Relaxed point defects in In4As3P (P-43m)

Each is one defect in a periodic cell, named by the atoms that it adds and removes. Nearby atoms may have rearranged, and its site needn't be the most stable one. Unless it was free, the lattice is the bulk crystal's, which may come from another functional.

One P vacancy (As18In24P5, charge +3), relaxed in r2SCAN:
47
Lattice="-6.0571 -6.0571 6.0571 -6.0571 6.0571 6.0571 -6.0571 0 -12.1143" pbc="T T T"
In -7.497 1.443 -7.512
As -9.033 -2.989 -6.121
P -6.036 -0.007 -6.046
As -9.027 2.999 -6.01
In -13.56 -1.458 -4.608
In -7.517 -1.465 -4.558
In -10.612 1.456 -4.578
In -4.586 1.512 -4.591
In -10.254 -4.207 -4.213
As -3.071 -0.05 -3.07
As -15.088 0.064 -3.069
As -12.156 -2.988 -2.988
As -9.086 -0.007 -3.04
As -12.049 3.001 -2.999
In -16.297 -1.861 -1.871
In -10.598 -1.462 -1.458
In -4.634 -1.466 -1.489
In -7.575 1.517 -1.524
In -13.528 1.448 -1.441
In -10.619 4.585 -1.444
As -9.083 -3.038 -0.004
P -12.06 0.012 0.034
P -6.107 0.01 -0.043
As -9.083 3.031 -0.003
In -4.636 1.444 1.432
In -7.546 4.586 1.437
In -13.532 -1.467 1.479
In -7.568 -1.462 1.452
In -10.592 1.518 1.518
In -1.865 -1.862 1.858
As -12.11 -3.03 3.026
As -6.009 -2.989 2.979
As -9.08 -0.007 3.032
As -12.115 3.028 3.023
As -6.115 3.001 2.987
As -15.096 -0.052 3.06
As -3.075 0.058 3.056
In -7.915 -4.205 4.203
In -10.649 -1.466 4.548
In -4.605 -1.459 4.599
In -13.583 1.51 4.581
In -7.551 1.457 4.568
P -12.13 -0.008 6.035
As -9.137 2.999 6
As -9.134 -2.989 6.112
P -6.054 0.025 6.052
In -10.669 1.444 7.5

One P vacancy (As18In24P5, charge -3), loosely relaxed in r2SCAN:
47
Lattice="-6.0571 -6.0571 6.0571 -6.0571 6.0571 6.0571 -6.0571 0 -12.1143" pbc="T T T"
In -7.36 -0.866 -10.8
In -7.636 1.577 -7.573
As -9.192 3.2 -6.152
P -6.129 -0.005 -6.104
As -9.193 -3.19 -5.992
In -10.819 -5.153 -4.745
In -13.557 -1.578 -4.608
In -7.622 -1.54 -4.628
In -4.604 1.472 -4.626
In -10.646 1.604 -4.61
As -12.026 -3.172 -3.137
As -15.047 -0.017 -3.103
As -9.116 0.028 -3.084
As -3.08 -0.011 -3.105
As -12.192 3.184 -3.143
As -6.074 -3.03 -3.037
In -10.658 -1.517 -1.566
In -13.601 1.567 -1.565
In -4.539 -1.504 -1.5
In -7.535 1.449 -1.502
In -10.628 4.542 -1.512
As -9.084 -2.994 -0.005
P -12.125 0.001 -0.042
P -6.041 -0.001 0.032
As -9.081 2.991 -0.005
In -13.627 -1.504 1.49
In -10.629 1.451 1.492
In -7.535 4.542 1.503
In -7.505 -1.521 1.56
In -4.565 1.571 1.553
As -12.092 -3.031 3.024
As -6.133 -3.18 3.127
As -15.083 -0.011 3.095
As -9.049 0.027 3.072
As -3.12 -0.009 3.096
As -5.976 3.179 3.133
In -4.605 -1.58 4.598
In -10.548 -1.538 4.617
In -13.562 1.477 4.617
In -7.523 1.602 4.603
In -7.352 -5.151 4.743
As -8.97 -3.181 5.978
P -12.038 -0.002 6.094
P -6.053 0.01 6.05
As -8.975 3.202 6.143
In -10.526 1.572 7.566
In -10.813 -0.866 10.796

One P vacancy (As18In24P5, charge +1), relaxed in r2SCAN:
47
Lattice="-6.0571 -6.0571 6.0571 -6.0571 6.0571 6.0571 -6.0571 0 -12.1143" pbc="T T T"
In -7.872 -1.822 -10.266
As -9.142 0.046 -9.016
In -7.486 1.56 -7.604
In -10.635 -1.495 -7.448
As -9.053 -3.081 -6.08
P -6.09 0.001 -6.084
As -9.052 3.073 -6.104
In -10.623 -4.927 -4.938
In -7.546 -1.517 -4.569
In -10.55 1.486 -4.648
In -4.594 1.475 -4.612
In -13.55 -1.523 -4.506
As -11.98 -3.209 -3.231
As -3.063 -0.05 -3.066
As -9.068 0 -3.056
As -15.111 -0.019 -2.991
As -11.981 3.029 -3.029
In -10.605 -1.564 -1.587
In -13.533 1.492 -1.522
In -7.556 1.519 -1.51
In -10.561 4.649 -1.475
In -4.617 -1.443 -1.445
In -16.7 -1.107 -1.118
P -12.079 -0.06 -0.054
As -9.083 -3.043 -0.016
P -6.078 0.065 0.038
As -9.075 3.045 0.007
In -10.612 1.458 1.445
In -13.556 -1.525 1.497
In -7.567 -1.474 1.47
In -7.493 4.519 1.52
In -4.626 1.559 1.573
As -12.064 -3.037 3.035
As -5.987 -2.998 2.99
As -15.11 0.007 2.97
As -9.06 0.027 3.037
As -12.07 3.032 3.014
As -5.958 3.216 3.219
In -7.875 -4.232 4.244
In -13.603 1.518 4.523
In -7.487 1.527 4.543
In -10.634 -1.441 4.569
P -12.155 0 6.05
As -9.128 2.994 6.027
As -9.128 -2.979 6.126
P -6.081 0.01 6.082
In -10.612 1.394 7.546

One P vacancy (As18In24P5, charge -1), relaxed in r2SCAN:
47
Lattice="-6.0571 -6.0571 6.0571 -6.0571 6.0571 6.0571 -6.0571 0 -12.1143" pbc="T T T"
In -7.506 1.484 -7.662
As -9.02 -3.023 -6.128
P -6.041 -0.002 -6.102
As -8.994 3.031 -6.116
In -10.479 -4.954 -4.995
In -13.542 -1.553 -4.577
In -7.551 -1.466 -4.599
In -4.564 1.482 -4.581
In -10.613 1.57 -4.626
As -11.965 -3.252 -3.277
As -12.161 3.276 -3.298
As -15.04 0.001 -3.056
As -9.1 0.032 -3.063
As -3.088 -0.017 -3.005
As -6.025 3.009 -3.002
In -13.516 1.631 -1.665
In -10.625 -1.579 -1.613
In -10.614 4.567 -1.57
In -4.634 -1.511 -1.481
In -7.542 1.454 -1.445
In -16.534 -1.078 -1.126
P -12.099 -0.001 -0.129
As -9.082 -3.024 -0.007
As -9.083 3.045 -0.006
P -6.066 0 0.118
In -1.636 -1.09 1.128
In -10.623 1.453 1.435
In -13.531 -1.516 1.47
In -7.538 -1.579 1.604
In -7.554 4.567 1.56
In -4.649 1.634 1.656
As -15.075 -0.019 2.995
As -3.124 -0.001 3.048
As -12.139 3.01 2.99
As -9.065 0.033 3.052
As -6.198 -3.255 3.268
As -6.008 3.275 3.286
In -4.628 -1.554 4.568
In -10.614 -1.467 4.587
In -13.599 1.483 4.57
In -7.553 1.572 4.617
In -7.683 -4.959 4.995
As -9.143 -3.021 6.114
P -12.126 -0.002 6.091
P -6.056 0.012 6.053
As -9.175 3.031 6.106
In -10.661 1.481 7.654

One P vacancy (As18In24P5, charge -2, atomic moments summing to 0.5 μB), relaxed in r2SCAN:
47
Lattice="-6.0571 -6.0571 6.0571 -6.0571 6.0571 6.0571 -6.0571 0 -12.1143" pbc="T T T"
In -7.573 1.528 -7.611
As -9.112 -3.113 -6.052
P -6.086 -0.005 -6.101
As -9.1 3.12 -6.139
In -10.667 -5.05 -4.87
In -13.552 -1.562 -4.594
In -7.588 -1.506 -4.612
In -4.584 1.479 -4.601
In -10.626 1.584 -4.619
As -12.004 -3.21 -3.199
As -12.17 3.228 -3.217
As -15.046 -0.009 -3.081
As -9.107 0.029 -3.072
As -3.08 -0.014 -3.055
In -10.645 -1.545 -1.586
In -13.564 1.6 -1.614
In -4.581 -1.51 -1.49
In -7.536 1.449 -1.473
In -10.62 4.555 -1.538
In -16.717 -0.974 -1.22
P -12.117 0.002 -0.084
As -9.083 -3.009 -0.006
As -9.083 3.015 -0.006
P -6.048 -0.001 0.074
In -1.454 -0.975 1.215
In -13.583 -1.51 1.479
In -10.628 1.45 1.464
In -7.547 4.556 1.527
In -7.518 -1.548 1.578
In -4.602 1.604 1.602
As -12.09 -3.04 3.039
As -15.083 -0.016 3.045
As -12.134 3.019 3.007
As -9.058 0.028 3.061
As -3.12 -0.006 3.073
As -6.157 -3.214 3.191
As -6 3.225 3.204
In -4.612 -1.565 4.586
In -10.581 -1.505 4.601
In -13.581 1.481 4.592
In -7.543 1.584 4.61
In -7.502 -5.049 4.867
As -9.051 -3.105 6.039
P -12.08 -0.003 6.091
P -6.054 0.011 6.051
As -9.067 3.123 6.131
In -10.591 1.526 7.605

One P vacancy (As18In24P5, charge -4, atomic moments summing to 0.5 μB), relaxed in r2SCAN:
47
Lattice="-6.0571 -6.0571 6.0571 -6.0571 6.0571 6.0571 -6.0571 0 -12.1143" pbc="T T T"
In -7.251 -0.995 -10.906
In -7.618 1.554 -7.586
P -6.087 0.007 -6.105
As -9.168 3.138 -6.132
As -9.183 -3.133 -5.994
In -10.929 -5.037 -4.842
In -7.592 -1.52 -4.64
In -4.567 1.462 -4.6
In -10.64 1.571 -4.587
As -12.049 -3.11 -3.11
As -9.098 0.01 -3.059
As -12.192 3.115 -3.1
As -6.075 -3.025 -3.034
As -15.138 -0.05 -3.022
As -3.015 0.036 -3.036
In -10.674 -1.502 -1.537
In -4.515 -1.51 -1.513
In -13.637 1.537 -1.538
In -7.529 1.462 -1.502
In -10.622 4.546 -1.537
As -9.083 -2.988 -0.004
P -12.14 0.002 -0.011
P -6.026 -0.002 -0.001
As -9.082 3.003 -0.007
In -13.65 -1.506 1.502
In -7.488 -1.503 1.531
In -10.635 1.464 1.491
In -4.531 1.54 1.525
In -7.543 4.548 1.526
As -12.091 -3.025 3.024
As -15.15 0.037 3.027
As -9.067 0.01 3.048
As -3.03 -0.043 3.016
As -6.113 -3.116 3.1
As -5.977 3.113 3.087
In -10.576 -1.518 4.63
In -4.564 -1.526 4.561
In -13.599 1.463 4.593
In -7.525 1.569 4.576
In -7.242 -5.037 4.84
As -8.982 -3.128 5.983
P -12.078 0.011 6.097
P -6.053 0.005 6.051
As -8.996 3.138 6.122
In -7.542 -1.522 7.544
In -10.542 1.551 7.581
In -10.923 -0.999 10.903

One As vacancy (As17In24P6, charge +3), relaxed in r2SCAN:
47
Lattice="-6.0571 -6.0571 6.0571 -6.0571 6.0571 6.0571 -6.0571 0 -12.1143" pbc="T T T"
In -7.836 1.181 -7.242
As -9.07 -2.975 -6.084
P -6.021 -0.035 -6.015
As -9.096 3.075 -6.037
In -10.324 -4.879 -4.883
In -7.496 -1.55 -4.509
In -10.654 1.52 -4.547
In -4.575 1.497 -4.519
As -9.068 0.016 -3.079
As -15.16 0.015 -2.985
As -3.026 0.002 -3.029
As -12.114 3.048 -3.028
As -6.051 3.015 -3.003
In -4.543 -1.461 -1.464
In -13.574 1.516 -1.512
In -7.538 1.498 -1.47
In -10.627 4.532 -1.479
In -10.342 -1.189 -1.187
As -9.076 -3.079 0.018
P -12.151 0.041 0.047
P -6.06 -0.002 -0.002
As -9.085 3.024 -0.001
In -13.565 -1.512 1.54
In -7.536 -1.48 1.49
In -10.594 1.518 1.53
In -4.621 1.506 1.491
In -7.568 4.595 1.462
As -6.066 -3.04 2.998
As -9.086 -0.023 3.027
As -3.039 -0.011 2.974
As -6.102 3.033 2.985
As -15.128 -0.013 3.081
As -12.067 3.03 3.073
In -7.536 -4.56 4.52
In -4.606 -1.51 4.51
In -7.574 1.516 4.526
In -4.613 4.507 4.509
In -10.636 -1.481 4.563
In -13.548 1.503 4.567
As -9.096 -3.078 6.036
P -6.017 0.038 6.01
P -6.092 6.019 6.012
P -12.107 -0.002 6.058
As -9.083 3.024 6.054
In -7.824 -1.195 7.243
In -10.631 1.502 7.525
In -7.542 4.531 7.536

One As vacancy (As17In24P6, charge -3), relaxed in r2SCAN:
47
Lattice="-6.0571 -6.0571 6.0571 -6.0571 6.0571 6.0571 -6.0571 0 -12.1143" pbc="T T T"
In -7.523 -1.38 -10.586
As -8.968 0.191 -9.013
In -7.332 2.139 -7.742
In -10.511 -1.402 -7.536
P -6.109 0.159 -6.16
As -8.992 -3.037 -6.123
P -12.062 -5.902 -5.957
P -12.165 -0.152 -5.968
As -9.176 3.026 -5.993
In -7.54 -1.401 -4.655
In -4.569 1.48 -4.578
In -10.656 1.396 -4.539
In -10.837 -3.921 -4.369
In -13.367 -2.1 -4.366
As -15.018 -0.18 -3.091
As -6.154 3.016 -3.068
As -9.207 -0.188 -2.973
As -3.026 -0.034 -3.03
As -12.112 3.033 -3.033
In -10.863 -2.1 -1.683
In -4.57 -1.539 -1.485
In -13.568 1.4 -1.524
In -7.636 1.409 -1.543
In -10.65 4.676 -1.53
In -16.688 -1.397 -1.408
P -12.055 -0.142 -0.094
As -9.121 3.043 -0.055
P -6.072 -0.013 -0.003
As -9.034 -3.04 0.056
In -10.655 1.442 1.414
In -7.504 -1.518 1.538
In -13.71 -1.397 1.477
In -4.547 1.479 1.477
In -7.542 4.516 1.483
As -9.085 0.017 3.027
As -15.258 0.188 2.954
As -12.126 3.026 2.977
As -5.958 -3.037 3.062
As -6.042 3.025 3.077
In -10.666 -1.523 4.518
In -7.539 -4.576 4.576
In -7.512 1.44 4.643
In -13.621 1.477 4.576
As -9.132 -3.04 5.998
P -12.097 -0.015 6.056
As -9.048 3.042 6.108
In -10.537 1.411 7.596

One As vacancy (As17In24P6, charge +1), relaxed in r2SCAN:
47
Lattice="-6.0571 -6.0571 6.0571 -6.0571 6.0571 6.0571 -6.0571 0 -12.1143" pbc="T T T"
In -7.8 1.247 -7.287
As -9.1 -2.938 -6.091
P -12.1 -0.007 -6.003
P -6.018 -0.006 -6.02
As -9.066 3.114 -6.032
In -10.366 -4.81 -4.837
In -10.588 1.503 -4.578
In -13.583 4.528 -4.572
In -7.544 -1.481 -4.502
In -13.213 -1.564 -4.181
As -15.105 -0.016 -3.045
As -9.122 -0.01 -3.017
As -3.03 0.051 -3.03
As -12.116 3.007 -3.03
In -10.999 -1.555 -1.86
In -4.573 -1.469 -1.523
In -13.642 1.499 -1.482
In -7.568 1.491 -1.481
In -10.647 4.527 -1.486
In -7.562 -4.516 -1.449
As -9.258 -2.93 -0.184
P -12.125 -0.003 -0.05
P -6.044 0.018 -0.015
P -0.04 -0.009 -0.042
As -9.077 3.046 0.018
In -7.615 -1.481 1.39
In -4.546 1.55 1.442
In -10.585 -4.486 1.475
In -13.508 -1.462 1.534
In -10.607 1.454 1.455
In -7.54 4.589 1.522
As -6.1 -3.025 2.96
As -9.083 -0.021 3.026
As -3.039 -0.011 2.978
As -12.098 2.997 3.014
As -6.074 2.994 3.04
As -12.066 -3.02 3.094
As -15.133 -0.016 3.075
In -4.664 -1.46 4.519
In -7.586 -4.488 4.581
In -7.562 1.449 4.603
In -10.55 -1.479 4.663
As -9.092 3.045 6.036
P -12.124 0.015 6.069
As -8.904 -2.925 6.237
In -10.598 1.487 7.535
In -10.627 -1.483 10.557

One As vacancy (As17In24P6, charge -1), relaxed in r2SCAN:
47
Lattice="-6.0571 -6.0571 6.0571 -6.0571 6.0571 6.0571 -6.0571 0 -12.1143" pbc="T T T"
In -7.503 -1.415 -10.617
As -8.813 0.27 -9.039
In -10.428 -1.349 -7.635
In -7.151 1.931 -7.431
As -9.062 -3.03 -6.138
P -12.045 -0.025 -6.117
P -6.078 0.026 -5.991
As -9.108 3.027 -5.98
In -11.024 -4.123 -4.682
In -13.168 -1.905 -4.687
In -7.624 -1.48 -4.556
In -10.622 1.419 -4.519
In -4.576 1.488 -4.501
As -14.907 -0.246 -3.154
As -6.083 -3.038 -3.031
As -3.027 -0.046 -3.03
As -12.114 3.029 -3.031
As -6.205 3.025 -3.036
As -9.319 -0.247 -2.911
In -7.617 -4.555 -1.474
In -16.603 -1.479 -1.504
In -4.574 -1.528 -1.469
In -13.603 1.42 -1.54
In -7.661 1.37 -1.508
In -10.668 4.641 -1.498
In -11.058 -1.902 -1.371
P -6.04 0.001 0.012
As -9.116 3.035 -0.046
As -9.1 -3.026 0.071
P -12.176 -0.018 0.055
In -7.483 -1.518 1.522
In -10.627 1.485 1.474
In -4.494 1.502 1.476
In -7.538 4.527 1.467
In -13.799 -1.34 1.572
As -5.906 -3.038 3.032
As -9.083 -0.017 3.027
As -15.411 0.269 2.984
As -6.031 3.018 3.03
In -7.535 -4.573 4.5
In -10.683 -1.519 4.533
In -7.539 1.481 4.584
As -9.067 -3.029 5.984
P -12.127 -0.002 6.042
As -9.052 3.035 6.098
In -10.507 1.368 7.559
P -12.092 0.022 12.046

One As vacancy (As17In24P6, charge -2, atomic moments summing to 0.5 μB), relaxed in r2SCAN:
47
Lattice="-6.0571 -6.0571 6.0571 -6.0571 6.0571 6.0571 -6.0571 0 -12.1143" pbc="T T T"
In -7.509 -1.4 -10.608
As -8.885 0.234 -9.033
In -10.468 -1.372 -7.593
In -7.231 2.022 -7.581
As -9.031 -3.032 -6.135
P -6.1 0.091 -6.07
P -12.071 -5.971 -6.048
P -12.101 -0.086 -6.048
As -9.137 3.027 -5.985
In -7.588 -1.444 -4.603
In -10.941 -4.037 -4.536
In -13.249 -1.99 -4.534
In -10.638 1.411 -4.531
In -4.577 1.482 -4.534
As -6.08 -3.033 -3.052
As -14.957 -0.217 -3.121
As -3.027 -0.043 -3.03
As -12.111 3.032 -3.032
As -6.182 3.019 -3.046
As -9.269 -0.221 -2.943
In -7.594 -4.564 -1.474
In -10.978 -1.984 -1.518
In -4.573 -1.534 -1.474
In -16.639 -1.442 -1.459
In -13.585 1.413 -1.532
In -7.652 1.385 -1.524
In -10.662 4.659 -1.507
P -12.121 -0.076 -0.012
P -6.057 -0.007 0.006
As -9.121 3.036 -0.049
As -9.075 -3.033 0.063
In -7.497 -1.52 1.529
In -13.757 -1.367 1.534
In -10.643 1.466 1.45
In -4.517 1.492 1.473
In -7.54 4.522 1.472
As -5.93 -3.039 3.043
As -9.084 0.001 3.027
As -15.34 0.232 2.976
As -6.033 3.023 3.048
In -7.534 -4.576 4.532
In -10.672 -1.521 4.527
In -7.523 1.464 4.608
As -9.093 -3.034 5.991
P -12.112 -0.007 6.048
As -9.048 3.036 6.101
In -10.518 1.385 7.578

One As vacancy (As17In24P6, charge -4, atomic moments summing to 0.5 μB), relaxed in r2SCAN:
47
Lattice="-6.0571 -6.0571 6.0571 -6.0571 6.0571 6.0571 -6.0571 0 -12.1143" pbc="T T T"
In -7.532 -1.419 -10.606
As -8.992 0.126 -9.031
In -7.226 2.01 -7.851
In -10.53 -1.427 -7.523
P -6.099 0.09 -6.125
As -9.089 2.998 -6.075
P -12.072 -5.97 -5.993
As -9.082 -3.064 -6.039
P -12.141 -0.087 -5.995
In -7.567 -1.426 -4.635
In -10.61 1.45 -4.576
In -4.562 1.483 -4.606
In -10.95 -4.05 -4.26
In -13.255 -1.983 -4.265
As -6.083 -3.031 -3.052
As -15.037 -0.126 -3.082
As -6.104 3.03 -3.067
As -9.188 -0.131 -2.979
As -3.025 -0.019 -3.032
As -12.112 3.023 -3.031
In -10.975 -1.98 -1.784
In -7.6 1.431 -1.559
In -4.572 -1.526 -1.491
In -13.615 1.454 -1.483
In -10.638 4.641 -1.511
In -16.662 -1.423 -1.427
P -12.083 -0.082 -0.066
As -9.099 -2.995 -0.021
P -6.07 -0.009 -0.006
As -9.1 3.023 -0.033
In -10.67 1.457 1.439
In -7.544 -1.526 1.505
In -13.693 -1.424 1.467
In -4.526 1.469 1.465
In -7.537 4.528 1.486
As -9.083 0.026 3.027
As -15.233 0.126 2.97
As -6.027 3.024 3.047
As -6.008 -3.022 3.063
In -10.624 -1.529 4.549
In -7.548 -4.574 4.602
In -13.642 1.471 4.587
In -7.495 1.457 4.617
As -9.067 -2.997 6.073
P -12.097 -0.011 6.058
As -9.07 3.023 6.085
In -10.571 1.432 7.614

One In vacancy (As18In23P6, charge -3), loosely relaxed in r2SCAN:
47
Lattice="-6.0571 -6.0571 6.0571 -6.0571 6.0571 6.0571 -6.0571 0 -12.1143" pbc="T T T"
As -9.053 -0.009 -9.06
In -7.435 1.605 -7.644
In -10.505 -1.558 -7.451
P -12.1 -0.016 -6.056
P -6.066 0.001 -6.084
As -9.052 3.036 -6.073
P -12.003 -5.959 -5.964
As -9.302 -3.221 -5.796
In -7.621 -1.539 -4.679
In -10.614 1.507 -4.567
In -4.585 1.497 -4.595
In -13.528 4.629 -4.622
In -13.487 -1.563 -4.454
As -11.83 -3.223 -3.243
As -6.091 -3.027 -3.041
As -15.109 -0.013 -3.015
As -9.082 -0.018 -3.028
As -3.029 0.014 -3.029
As -12.125 3.036 -3.008
In -10.731 -1.535 -1.556
In -10.549 4.672 -1.596
In -4.571 -1.513 -1.513
In -7.552 1.487 -1.503
In -16.721 -1.433 -1.428
In -13.705 1.607 -1.397
As -9.088 -3.021 -0.029
P -12.15 0.001 -0.014
P -6.05 -0.005 0.001
As -9.101 3.044 -0.029
In -7.54 -1.521 1.491
In -10.657 1.493 1.462
In -4.531 1.477 1.506
In -7.552 4.554 1.49
In -13.716 -1.379 1.572
As -15.348 0.26 2.835
As -12.132 -3.002 3.017
As -9.086 0.005 3.016
As -6.042 3.028 3.034
As -6.033 -3.024 3.054
In -13.679 1.405 4.497
In -7.478 -4.635 4.622
In -10.608 -1.51 4.582
In -7.531 1.48 4.581
P -12.119 -0.004 6.049
As -9.044 -3.026 6.076
As -9.075 3.035 6.062
In -10.606 1.476 7.564

One In vacancy (As18In23P6, charge -2, atomic moments summing to 0.5 μB), loosely relaxed in r2SCAN:
47
Lattice="-6.0571 -6.0571 6.0571 -6.0571 6.0571 6.0571 -6.0571 0 -12.1143" pbc="T T T"
As -9.054 -0.037 -9.043
In -7.484 1.607 -7.624
In -10.536 -1.589 -7.431
P -6.102 0.024 -6.072
As -9.108 3.05 -6.091
P -12.007 -5.942 -5.955
P -12.098 -0.037 -6.036
As -9.224 -3.255 -5.815
In -7.609 -1.545 -4.657
In -10.609 1.494 -4.563
In -4.59 1.512 -4.597
In -13.49 -1.59 -4.457
As -11.865 -3.25 -3.192
As -12.142 3.045 -3.055
As -6.06 -3.002 -3.042
As -15.111 -0.033 -3.005
As -9.082 -0.029 -3.027
As -3.044 0.028 -3.042
In -10.717 -1.55 -1.56
In -10.665 4.673 -1.581
In -4.552 -1.496 -1.498
In -7.556 1.5 -1.515
In -13.669 1.585 -1.435
As -9.108 3.084 -0.063
As -9.086 -2.999 -0.012
P -12.109 0.022 -0.043
P -6.056 0.005 -0.008
In -1.432 -1.413 1.404
In -7.523 -1.509 1.506
In -13.672 -1.395 1.453
In -10.636 1.514 1.459
In -4.529 1.457 1.513
In -7.559 4.565 1.489
As -15.238 0.191 2.905
As -12.147 -2.974 3.003
As -9.081 0.011 3.017
As -6.047 3.018 3.016
As -6.041 -3.044 3.073
In -13.623 1.492 4.538
In -7.489 -4.655 4.629
In -10.606 -1.505 4.585
In -7.524 1.478 4.587
In -4.658 4.644 4.619
As -9.044 -3.04 6.072
P -12.12 0.003 6.05
As -9.084 3.018 6.073
In -10.601 1.467 7.579

One interstitial P atom (As18In24P7, charge +1), loosely relaxed in r2SCAN:
49
Lattice="-6.0571 -6.0571 6.0571 -6.0571 6.0571 6.0571 -6.0571 0 -12.1143" pbc="T T T"
In -7.578 1.554 -7.674
P -5.979 0.162 -6.21
As -9.052 -3.003 -6.121
P -12.114 0.031 -6.051
As -9.083 3.011 -6.104
In -10.75 -4.594 -4.835
In -7.463 -1.34 -4.798
In -10.604 1.495 -4.568
In -4.686 1.493 -4.442
As -12.079 -3.059 -3.148
As -9.007 -0.008 -3.112
As -12.044 3.115 -3.066
As -3.207 -0.106 -2.98
As -15.075 -0.005 -2.977
As -6.154 3.081 -2.976
P -8.314 -3.92 -2.894
In -10.455 -1.635 -1.635
In -10.522 4.703 -1.576
In -7.623 1.507 -1.475
In -13.522 1.551 -1.523
In -4.762 -1.6 -1.415
In -7.583 -4.455 -0.617
P -11.991 -0.053 -0.202
P -6.146 0.017 0.028
As -9.116 3.092 -0.021
As -9.225 -2.79 0.419
In -13.448 -1.537 1.262
In -10.598 1.404 1.351
In -1.517 -1.467 1.484
In -4.591 1.495 1.455
In -7.615 4.498 1.622
In -7.527 -1.302 1.739
As -15.102 -0.01 2.631
As -12.199 2.975 2.774
As -3.066 0.008 2.993
As -6.116 -3.037 3.104
As -6.063 2.98 3.063
As -9.154 0.15 3.155
In -7.709 -4.589 4.539
In -4.564 4.555 4.536
In -10.671 -1.458 4.572
In -4.579 -1.467 4.569
In -7.569 1.573 4.682
P -6.181 6 5.913
As -9.131 -2.986 6.059
As -9.174 3.041 6.135
P -12.064 -0.09 6.294
In -7.533 -1.463 7.524
In -10.59 1.493 7.706

One interstitial P atom (As18In24P7, charge -1), loosely relaxed in r2SCAN:
49
Lattice="-6.0571 -6.0571 6.0571 -6.0571 6.0571 6.0571 -6.0571 0 -12.1143" pbc="T T T"
In -7.567 1.5 -7.528
As -9.295 -2.772 -6.009
P -6.083 0.01 -6.021
As -9.274 2.802 -5.998
In -10.551 -4.633 -4.631
In -7.6 -1.427 -4.493
In -10.799 1.352 -4.495
In -4.543 1.451 -4.549
In -13.634 -1.521 -4.431
As -12.075 -3.175 -3.09
As -12.086 3.174 -3.093
As -2.997 0.025 -2.967
As -6.022 -2.866 -2.941
As -9.154 0.021 -2.912
As -15.052 0.093 -2.876
As -5.982 2.936 -2.914
In -10.561 -1.699 -1.48
In -13.677 1.967 -1.463
In -10.6 4.674 -1.496
In -16.611 -1.487 -1.425
In -4.6 -1.361 -1.389
In -7.57 1.505 -1.408
P -12.699 -0.904 -0.521
As -9.002 -3.144 0.02
As -8.991 3.198 0
P -6.105 0.053 0.104
P -12.649 0.975 0.581
In -1.499 -1.402 1.444
In -7.58 -1.499 1.512
In -4.587 1.534 1.535
In -10.502 1.744 1.525
In -7.463 4.667 1.533
In -13.675 -1.88 1.558
As -6.056 -2.993 3.028
As -15.046 -0.054 2.965
As -3.056 0.022 3.036
As -9.111 0.052 3.009
As -6.036 3.085 3.073
In -13.509 1.475 4.495
In -7.533 -4.492 4.591
In -10.599 -1.445 4.602
In -4.732 -1.327 4.569
In -7.625 1.587 4.569
P -6.047 -6.032 6.008
As -9.098 -3 6.108
P -6.27 0.018 6.088
P -12.04 0.066 6.08
As -9.128 3.103 6.088
In -10.549 1.491 7.625

One interstitial P atom (As18In24P7, charge -3), relaxed in r2SCAN:
49
Lattice="-6.0571 -6.0571 6.0571 -6.0571 6.0571 6.0571 -6.0571 0 -12.1143" pbc="T T T"
In -7.521 1.415 -7.577
In -10.609 -1.394 -7.527
P -5.998 0.02 -6.051
As -9.058 2.805 -6.054
As -9.058 -2.801 -6.034
P -12.116 0.018 -6.032
In -10.597 -4.617 -4.647
In -7.506 -1.384 -4.553
In -10.606 1.442 -4.511
As -12.075 -3.05 -3.052
As -3.083 0.021 -3.113
As -9.026 0.016 -2.959
As -12.121 3.01 -2.972
In -10.532 -1.529 -1.491
In -4.591 -1.463 -1.545
In -7.513 1.531 -1.453
In -7.553 -4.566 -1.372
In -16.623 -1.404 -1.391
In -13.609 1.429 -1.373
In -10.577 4.55 -1.42
P -15.149 0.011 0.019
P -11.831 0.006 0.037
P -6.029 0.019 0.015
P -0.263 0.013 -0.017
As -9.005 -2.966 0.087
As -9.012 3.044 0.075
In -13.64 -1.396 1.409
In -10.643 -4.485 1.456
In -1.539 -1.53 1.51
In -4.556 1.543 1.49
In -7.492 4.599 1.523
In -7.468 -1.456 1.575
In -10.494 1.488 1.556
As -12.15 -2.968 3.005
As -3.051 0.007 2.98
As -12.128 3.006 3.028
As -6.009 -3.052 3.07
As -9.002 0.019 3.126
As -6 3.082 3.083
As -15.126 0.032 3.232
In -7.66 -4.572 4.526
In -10.649 -1.453 4.558
In -7.497 1.549 4.632
As -9.127 -3.002 6.007
As -9.125 3.074 6.006
P -12.09 0.017 6.081
In -7.543 -1.51 7.495
In -10.579 1.493 7.483
As -9.056 0.014 8.914

One interstitial P atom (As18In24P7, charge +2, atomic moments summing to 0.5 μB), relaxed in r2SCAN:
49
Lattice="-6.0571 -6.0571 6.0571 -6.0571 6.0571 6.0571 -6.0571 0 -12.1143" pbc="T T T"
As -9.136 -0.035 -9.022
In -7.635 1.572 -7.588
In -10.698 -1.456 -7.433
P -5.951 0.218 -6.183
P -12.157 0.058 -5.987
As -9.103 3.069 -6.018
As -8.999 -3.101 -5.941
In -10.965 -4.684 -4.694
In -7.416 -1.148 -4.703
In -10.656 1.55 -4.531
P -8.522 -3.61 -3.6
As -12.168 -3.014 -3.074
As -9.059 0.065 -3.058
As -15.135 0.035 -2.955
As -3.129 -0.045 -3.025
As -12.13 3.1 -3.005
In -10.468 -1.623 -1.616
In -13.497 1.449 -1.459
In -7.572 1.542 -1.47
In -10.615 4.65 -1.508
In -4.678 -1.461 -1.433
P -11.971 -0.085 -0.114
P -6.123 0.037 0.031
As -9.113 3.092 -0.009
As -9.011 -3.01 0.079
In -13.489 -1.469 1.388
In -10.618 1.446 1.415
In -10.608 -4.476 1.547
In -1.605 -1.527 1.509
In -4.591 1.465 1.518
In -7.534 -1.433 1.589
In -7.58 4.523 1.574
As -15.024 0.112 2.907
As -12.225 2.961 2.937
As -12.136 -2.979 3.059
As -6.081 -3.026 3.118
As -9.124 0.037 3.069
As -6.07 2.99 3.061
In -4.563 4.535 4.547
In -7.649 -4.587 4.551
In -10.591 -1.519 4.601
In -7.58 1.51 4.602
In -13.471 1.383 4.896
P -6.219 5.917 5.951
As -9.093 -3.054 6.108
As -9.19 3.014 6.052
P -12.01 -0.118 6.235
In -7.604 -1.437 7.558
In -10.619 1.519 7.655
